Relaxed structures: Cmcm NaAlF4(010) on P42/mnm MgF2(100)

3 cells of NaAlF4(010) on 4 of MgF2(100), with [10-1] along [001]; the film is strained by +3.2% and −4.7% in the plane and +0.9% along its normal. The learned potential PET-MAD placed the film on the substrate, for up to three pairs of terminations. DFT then relaxed up to 6 Å on each side of the interface, with the rest of the substrate held and the rest of the film rigid, and the same atoms of each slab alone.

The interface (18 Al, 136 F, 32 Mg and 18 Na atoms), relaxed in r2SCAN+rVV10:
204
Lattice="6.0533 0 0 0 9.1727 0 0 0 53.76" pbc="T T F"
F 3.026 1.638 6.74
F 6.052 1.638 6.74
F 3.026 6.224 6.74
F 6.052 6.224 6.74
Mg 1.513 2.237 7.722
Mg 4.539 2.237 7.722
Mg 1.513 6.823 7.722
Mg 4.539 6.823 7.722
F 0 3.308 8.569
F 3.026 3.308 8.569
F 0 7.894 8.569
F 3.026 7.894 8.569
F 1.513 0.953 9.182
F 4.539 0.953 9.182
F 1.513 5.539 9.182
F 4.539 5.539 9.182
Mg 3.026 0.003 10.06
Mg 6.052 0.003 10.06
Mg 3.026 4.589 10.06
Mg 6.052 4.589 10.06
F 1.513 3.659 10.948
F 4.54 3.659 10.948
F 1.513 8.246 10.948
F 4.54 8.246 10.948
F 0 1.375 11.469
F 3.027 1.375 11.469
F 0 5.961 11.469
F 3.027 5.961 11.469
Mg 1.513 2.293 12.37
Mg 4.54 2.293 12.37
Mg 1.513 6.88 12.37
Mg 4.54 6.88 12.37
F 0 3.198 13.274
F 3.027 3.198 13.274
F 0 7.784 13.274
F 3.027 7.784 13.274
F 1.513 0.905 13.758
F 4.54 0.905 13.758
F 1.513 5.491 13.758
F 4.54 5.491 13.758
Mg 0 0 14.663
Mg 3.027 0 14.663
Mg 0 4.586 14.663
Mg 3.027 4.586 14.663
F 1.513 3.682 15.568
F 4.54 3.682 15.568
F 1.513 8.268 15.568
F 4.54 8.268 15.568
F 0 1.388 16.051
F 3.027 1.388 16.051
F 0 5.975 16.051
F 3.027 5.975 16.051
Mg 1.513 2.293 16.956
Mg 4.54 2.293 16.956
Mg 1.513 6.88 16.956
Mg 4.54 6.88 16.956
F 0 3.198 17.861
F 3.027 3.198 17.861
F 0 7.784 17.861
F 3.027 7.784 17.861
F 1.513 0.905 18.344
F 4.54 0.905 18.344
F 1.513 5.491 18.344
F 4.54 5.491 18.344
Mg 0 0 19.249
Mg 3.027 0 19.249
Mg 0 4.586 19.249
Mg 3.027 4.586 19.249
F 1.506 3.656 20.125
F 4.547 3.657 20.137
F 1.517 8.243 20.136
F 4.536 8.245 20.156
F 3.039 1.353 20.685
F 6.039 1.356 20.69
F 3.035 5.933 20.731
F 6.042 5.955 20.693
Mg 1.509 2.297 21.545
Mg 4.54 2.308 21.58
Mg 1.506 6.896 21.572
Mg 4.545 6.908 21.615
F 3.01 3.3 22.336
F 0.009 3.26 22.44
F 0.022 7.888 22.418
F 3.002 7.858 22.468
F 1.528 1.028 23.029
F 4.543 1.059 23.139
F 1.453 5.639 23.09
F 4.581 5.637 23.143
Mg 3.003 4.595 23.762
Mg 6.053 9.151 23.889
Mg 6.039 4.434 24.01
Mg 3.051 9.169 23.955
F 4.408 3.673 24.669
F 4.561 8.217 24.683
F 1.609 3.854 24.796
F 1.507 8.722 24.958
F 3.387 1.167 26.63
Na 5.074 6.944 26.639
Na 3.353 3.493 26.716
F 5.558 4.504 26.84
F 3.239 5.814 26.848
F 1.112 7.121 26.973
F 5.488 9.145 26.977
Na 1.472 0.335 27.15
F 1.298 2.651 27.127
F 3.296 8.169 27.967
Al 4.296 0.604 28.053
F 5.052 2.268 28.145
Al 0.271 3.612 28.144
Al 2.258 6.555 28.117
F 1.451 4.961 28.408
F 3.11 1.273 29.272
F 5.279 4.456 29.382
F 3.351 6.037 29.436
F 1.291 7.487 29.4
F 5.231 9.026 29.444
F 1.042 2.74 29.551
F 3.253 3.602 30.576
F 1.268 0.517 30.711
Al 2.236 2.066 30.697
Al 4.291 5.149 30.698
F 5.329 6.668 30.686
Al 0.245 8.196 30.702
F 3.253 1.352 31.97
F 1.272 2.805 31.966
F 5.271 4.41 31.97
F 3.29 5.863 31.966
F 1.236 7.467 31.97
F 5.308 8.92 31.966
Na 5.29 2.078 32.348
Na 1.255 5.135 32.348
Na 3.272 8.193 32.348
Na 2.261 2.078 33.935
Na 4.279 5.135 33.935
Na 0.244 8.193 33.935
F 0.226 1.35 34.313
F 4.298 2.806 34.317
F 2.243 4.407 34.313
F 0.262 5.863 34.317
F 4.261 7.465 34.313
F 2.28 8.921 34.317
F 4.281 0.547 35.629
Al 5.29 2.076 35.583
F 0.246 3.605 35.629
Al 1.254 5.133 35.583
F 2.264 6.662 35.629
Al 3.272 8.191 35.583
F 0.252 1.312 36.862
F 4.287 2.838 36.873
F 2.269 4.37 36.862
F 0.252 5.896 36.873
F 4.287 7.427 36.862
F 2.269 8.954 36.873
F 2.264 2.077 38.108
F 4.281 5.135 38.108
F 0.246 8.192 38.108
Al 1.255 0.548 38.152
Al 3.273 3.605 38.152
Al 5.29 6.663 38.152
F 0.263 1.276 39.418
F 4.262 2.881 39.423
F 2.281 4.334 39.418
F 0.227 5.939 39.423
F 4.299 7.392 39.418
F 2.244 8.996 39.423
Na 4.281 0.549 39.8
Na 0.246 3.607 39.8
Na 2.264 6.664 39.8
Na 1.252 0.549 41.388
Na 3.27 3.606 41.388
Na 5.288 6.664 41.388
F 3.289 1.277 41.769
F 1.234 2.879 41.765
F 5.307 4.334 41.769
F 3.252 5.936 41.765
F 1.271 7.392 41.769
F 5.27 8.994 41.765
Al 4.283 0.547 43.033
Al 0.247 3.605 43.033
Al 2.265 6.662 43.033
F 5.29 2.078 43.078
F 1.254 5.135 43.078
F 3.272 8.193 43.078
F 3.286 1.304 44.339
F 1.268 2.83 44.309
F 5.304 4.362 44.339
F 3.286 5.888 44.309
F 1.268 7.42 44.339
F 5.303 8.945 44.309
F 1.255 0.547 45.565
Al 2.261 2.076 45.637
F 3.272 3.604 45.565
Al 4.279 5.134 45.637
F 5.29 6.662 45.565
Al 0.243 8.192 45.637
F 1.245 2.83 46.842
F 3.263 5.887 46.842
F 5.28 8.945 46.842
F 3.252 1.342 46.876
Na 5.276 2.085 46.894
F 5.27 4.399 46.876
Na 1.241 5.143 46.894
F 1.234 7.457 46.876
Na 3.259 8.2 46.894

The strained slab of Cmcm NaAlF4(010) alone (18 Al, 72 F and 18 Na atoms), relaxed in r2SCAN+rVV10:
108
Lattice="6.0533 0 0 0 9.1727 0 0 0 33.6" pbc="T T F"
Na 1.205 0.605 6.776
F 1.194 2.922 6.773
Na 3.223 3.662 6.77
F 3.21 5.979 6.771
Na 5.237 6.722 6.769
F 5.23 9.039 6.772
F 3.225 1.349 6.869
F 5.243 4.408 6.87
F 1.205 7.463 6.871
Al 4.264 0.579 8.04
Al 0.229 3.637 8.04
Al 2.247 6.693 8.04
F 5.287 2.099 8.114
F 1.254 5.154 8.116
F 3.27 8.213 8.112
F 1.281 2.847 9.314
F 3.3 5.905 9.313
F 5.317 8.962 9.313
F 3.297 1.312 9.392
F 5.316 4.371 9.393
F 1.282 7.431 9.392
F 1.241 0.578 10.598
Al 2.257 2.102 10.642
F 3.258 3.636 10.597
Al 4.275 5.16 10.642
F 5.277 6.694 10.598
Al 0.24 8.218 10.642
F 3.243 1.379 11.911
F 1.262 2.832 11.907
F 5.261 4.436 11.911
F 3.28 5.889 11.907
F 1.225 7.494 11.911
F 5.298 8.947 11.907
Na 5.28 2.105 12.289
Na 1.244 5.162 12.289
Na 3.262 8.22 12.289
Na 2.251 2.104 13.876
Na 4.269 5.162 13.876
Na 0.233 8.22 13.876
F 0.215 1.377 14.253
F 4.288 2.832 14.258
F 2.233 4.434 14.253
F 0.252 5.89 14.258
F 4.251 7.492 14.253
F 2.27 8.947 14.258
Al 5.28 2.103 15.524
Al 1.244 5.16 15.524
Al 3.262 8.218 15.524
F 4.271 0.574 15.57
F 0.236 3.631 15.57
F 2.253 6.689 15.57
F 0.241 1.339 16.803
F 4.277 2.865 16.814
F 2.259 4.396 16.803
F 0.241 5.923 16.814
F 4.277 7.454 16.803
F 2.259 8.98 16.814
F 2.253 2.104 18.049
F 4.271 5.162 18.049
F 0.236 8.219 18.049
Al 1.245 0.574 18.092
Al 3.262 3.632 18.092
Al 5.28 6.69 18.092
F 0.253 1.303 19.359
F 4.252 2.908 19.363
F 2.271 4.361 19.359
F 0.216 5.965 19.363
F 4.289 7.418 19.359
F 2.234 9.023 19.363
Na 4.271 0.576 19.741
Na 0.235 3.633 19.741
Na 2.253 6.691 19.741
Na 1.242 0.576 21.328
Na 3.26 3.633 21.328
Na 5.278 6.691 21.328
F 3.279 1.304 21.71
F 1.224 2.905 21.706
F 5.296 4.361 21.71
F 3.242 5.963 21.706
F 1.261 7.419 21.71
F 5.26 9.021 21.706
Al 4.273 0.574 22.974
F 5.28 2.104 23.019
Al 0.237 3.632 22.974
F 1.244 5.162 23.019
Al 2.255 6.689 22.974
F 3.262 8.219 23.019
F 1.258 2.857 24.249
F 3.276 5.914 24.249
F 5.293 8.972 24.249
F 3.276 1.331 24.28
F 5.294 4.389 24.28
F 1.258 7.446 24.28
F 1.244 0.574 25.505
F 3.262 3.631 25.505
F 5.28 6.689 25.505
Al 2.251 2.103 25.578
Al 4.269 5.161 25.578
Al 0.233 8.218 25.578
F 3.242 1.369 26.817
Na 5.266 2.112 26.835
F 1.235 2.856 26.782
F 5.26 4.426 26.817
Na 1.231 5.169 26.835
F 3.252 5.914 26.782
F 1.224 7.484 26.817
Na 3.248 8.227 26.835
F 5.27 8.972 26.782
